Relaxed surfaces of TlZr3Tc2 (P-3m1)

Miller indices refer to the conventional cell with roughly a = 4.8 Å, c = 6.0 Å. A slab's termination, or an adsorbate's site, needn't be the most stable one. Unless it was free, the lattice is the bulk crystal's, which may come from another functional.

A (0001) slab (12 Tc, 6 Tl and 18 Zr atoms), relaxed in r2SCAN:
36
Lattice="4.7495 0 0 0 8.2263 0 0 0 32.7215" pbc="T T F"
Tl 0 8.209 7.419
Zr 2.375 1.497 8.733
Zr 0 5.39 8.733
Tc 0 2.738 9.639
Tc 2.375 6.867 9.571
Zr 2.375 4.135 10.416
Zr 0 8.212 10.418
Tc 2.375 1.375 11.435
Tc 0 5.484 11.404
Zr 2.375 6.861 12.237
Zr 0 2.739 12.278
Tl 2.375 4.129 13.39
Tl 0 8.213 13.398
Zr 2.375 1.376 14.571
Zr 0 5.482 14.589
Tc 0 2.744 15.372
Tc 2.375 6.853 15.368
Zr 0 0.004 16.359
Zr 2.375 4.109 16.363
Tc 2.375 1.369 17.349
Tc 0 5.486 17.354
Zr 2.375 6.858 18.132
Zr 0 2.737 18.15
Tl 2.375 4.126 19.324
Tl 0 8.21 19.331
Zr 2.375 1.374 20.443
Zr 0 5.478 20.485
Tc 0 2.738 21.286
Tc 2.375 6.855 21.318
Zr 2.375 4.127 22.303
Zr 0 8.205 22.306
Tc 2.375 1.375 23.082
Tc 0 5.472 23.15
Zr 0 2.616 23.989
Zr 2.375 6.949 23.988
Tl 2.375 4.131 25.303

A (0001) slab (6 Tc, 3 Tl and 9 Zr atoms), relaxed in r2SCAN with the first 8 atoms held:
18
Lattice="4.7495 0 0 -2.3747 4.1131 0 0 0 31.5666" pbc="T T F"
Zr 0 2.742 12.252
Tl 0 0 13.407
Zr 2.375 1.371 14.562
Tc 0 2.742 15.371
Zr 0 0 16.361
Tc 2.375 1.371 17.351
Zr 0 2.742 18.159
Tl 0 0 19.314
Tl 0 0 7.297
Zr 2.375 1.371 8.722
Tc 0 2.742 9.582
Zr 0 0 10.425
Tc 2.375 1.371 11.437
Zr 2.375 1.371 20.453
Tc 0 2.742 21.291
Zr 0 0 22.307
Tc 2.375 1.371 23.06
Zr 0 2.742 23.912

A (11-22) slab (12 Tc, 6 Tl and 18 Zr atoms), relaxed in r2SCAN:
36
Lattice="7.5797 0 0 0 8.2263 0 0 0 26.5077" pbc="T T F"
Zr 7.297 6.834 7.824
Tl 4.451 7.847 8.438
Tc 0.083 1.357 8.521
Zr 0.683 4.007 8.872
Zr 5.589 2.506 9.346
Tl 3.51 4.562 9.303
Tc 1.552 6.778 9.431
Zr 2.342 1.433 9.814
Tc 6.277 5.462 9.894
Zr 6.914 8.176 10.634
Tc 0.123 2.704 11.234
Zr 4.026 6.824 11.255
Tc 4.697 1.321 11.745
Zr 0.943 5.423 11.658
Zr 5.381 4.071 12.196
Tl 1.698 0.094 12.407
Zr 2.587 2.843 12.877
Tc 6.168 6.782 12.992
Tc 3.179 5.557 13.516
Zr 6.76 1.27 13.631
Tl 0.07 4.019 14.101
Zr 3.966 0.042 14.311
Tc 4.65 2.792 14.763
Zr 0.824 6.917 14.85
Tc 1.644 1.409 15.274
Zr 5.321 5.515 15.253
Zr 2.433 4.164 15.874
Tc 3.07 6.877 16.614
Zr 7.005 2.681 16.694
Tc 0.215 5.562 17.077
Zr 3.758 1.607 17.162
Tl 5.837 7.778 17.205
Zr 1.084 0.106 17.635
Tc 1.685 2.756 17.987
Tl 4.896 4.493 18.07
Zr 2.05 5.505 18.684

A (10-13) slab (24 Tc, 12 Tl and 36 Zr atoms), relaxed in r2SCAN:
72
Lattice="9.4989 0 0 2.3747 13.6805 0 0 0 25.6562" pbc="T T F"
Tl 9.489 0.14 7.326
Zr 2.49 1.866 8.077
Zr 7.019 1.883 8.086
Tc 9.506 3.329 8.369
Tc 4.731 3.41 8.418
Zr 7.219 5.018 8.429
Tl 4.756 10.651 8.386
Zr 2.298 5.003 8.461
Zr 2.703 8.398 9.037
Zr 6.809 8.4 9.013
Tl 9.495 9.819 8.955
Tc 4.739 6.641 9.098
Tc 9.461 6.724 9.059
Zr 7.2 11.858 9.632
Zr 2.312 11.763 9.682
Tc 4.75 13.393 9.879
Tc 9.509 13.459 9.93
Zr 9.5 1.324 10.121
Zr 4.752 1.302 10.153
Tc 2.374 2.991 10.521
Tc 7.129 3.011 10.512
Zr 4.743 4.592 10.737
Zr 9.503 4.611 10.698
Tl 7.132 6.32 11.099
Tl 2.365 6.352 11.16
Zr 4.756 8.05 11.53
Zr 9.488 8.033 11.502
Tc 2.373 9.585 11.588
Tc 7.128 9.605 11.569
Zr 4.769 11.21 11.729
Zr 9.487 11.26 11.835
Tc 7.136 12.862 12.131
Tc 2.371 12.855 12.15
Zr 2.369 0.777 12.336
Zr 7.131 0.811 12.365
Tl 4.727 2.535 12.846
Tl 9.522 2.566 12.81
Zr 2.38 4.324 13.32
Zr 7.117 4.291 13.291
Tc 4.753 5.927 13.506
Tc 9.488 5.92 13.525
Zr 7.136 7.522 13.821
Zr 2.355 7.572 13.927
Tc 4.751 9.197 14.068
Tc 9.495 9.177 14.088
Zr 2.368 10.732 14.126
Zr 7.135 10.749 14.154
Tl 4.759 12.43 14.496
Tl 9.491 12.462 14.557
Zr 9.505 0.51 14.919
Zr 4.746 0.491 14.959
Tc 2.375 2.11 15.135
Tc 7.12 2.09 15.144
Zr 4.749 3.777 15.535
Zr 9.496 3.799 15.504
Tc 7.114 5.323 15.727
Tc 2.375 5.389 15.778
Zr 9.423 6.924 16.024
Zr 4.812 7.019 15.974
Zr 4.421 10.384 16.619
Zr 9.814 10.382 16.643
Tc 2.385 12.141 16.559
Tc 7.162 12.058 16.598
Tl 7.128 8.963 16.701
Zr 2.452 0.098 17.195
Zr 7.029 0.083 17.228
Tc 9.518 1.692 17.238
Tc 4.742 1.772 17.287
Tl 2.368 8.131 17.27
Zr 2.259 3.236 17.579
Zr 7.23 3.218 17.571
Tl 4.76 4.961 18.33

A (11-20) slab (10 Tc, 5 Tl and 15 Zr atoms), relaxed in r2SCAN:
30
Lattice="5.9072 0 0 0 8.2263 0 0 0 24.4989" pbc="T T F"
Tl 0 0 7.038
Zr 1.328 2.804 7.486
Zr 4.579 5.423 7.486
Zr 2.954 0 7.64
Tc 3.922 2.622 7.737
Tc 1.985 5.604 7.737
Zr 4.82 1.342 9.818
Zr 1.087 6.884 9.818
Tc 1.965 1.39 9.868
Tl 0 4.113 9.866
Zr 2.954 4.113 9.935
Tc 3.942 6.836 9.868
Tl 0 0 12.249
Zr 2.954 0 12.249
Zr 1.156 2.725 12.249
Tc 3.958 2.731 12.249
Tc 1.949 5.495 12.249
Zr 4.751 5.501 12.249
Tc 1.965 1.39 14.631
Tl 0 4.113 14.633
Zr 2.954 4.113 14.564
Tc 3.942 6.836 14.631
Zr 4.82 1.342 14.681
Zr 1.087 6.884 14.681
Tc 3.922 2.622 16.762
Tc 1.985 5.604 16.762
Zr 2.954 0 16.859
Zr 1.328 2.804 17.013
Zr 4.579 5.423 17.013
Tl 0 0 17.461

A (10-10) slab (16 Tc, 8 Tl and 24 Zr atoms), relaxed in r2SCAN:
48
Lattice="5.9072 0 0 0 9.4989 0 0 0 31.4526" pbc="T T F"
Tl 0.024 0 7.512
Zr 2.985 0 7.79
Zr 4.677 2.562 8.812
Zr 4.677 6.937 8.812
Tc 2.104 2.159 9.025
Tc 2.104 7.34 9.025
Zr 1.267 4.749 10.012
Zr 1.156 0 10.308
Tc 4.022 0 10.296
Tc 4.049 4.749 10.359
Tl 0 2.46 11.536
Tl 0 7.038 11.536
Zr 2.968 2.384 11.628
Zr 2.968 7.115 11.628
Tc 1.992 0 13.035
Zr 4.796 0 12.96
Tc 1.962 4.749 12.954
Zr 4.76 4.749 13.019
Zr 1.152 2.387 14.335
Zr 1.152 7.112 14.335
Tc 3.952 2.375 14.367
Tc 3.952 7.124 14.367
Tl 0.007 0 15.694
Zr 2.962 0 15.715
Zr 2.945 4.749 15.737
Tl 5.9 4.749 15.759
Tc 1.955 2.374 17.085
Zr 4.756 2.362 17.117
Tc 1.955 7.124 17.085
Zr 4.756 7.136 17.117
Zr 1.147 0 18.433
Tc 3.915 4.749 18.417
Tc 3.946 0 18.499
Zr 1.111 4.749 18.493
Zr 2.939 2.365 19.824
Zr 2.939 7.134 19.824
Tl 0 2.289 19.916
Tl 0 7.21 19.916
Tc 1.858 0 21.093
Zr 4.751 4.749 21.144
Tc 1.885 4.749 21.157
Zr 4.64 0 21.441
Tc 3.803 2.59 22.428
Tc 3.803 6.909 22.428
Zr 1.231 2.187 22.641
Zr 1.231 7.312 22.641
Zr 2.922 4.749 23.662
Tl 5.883 4.749 23.941
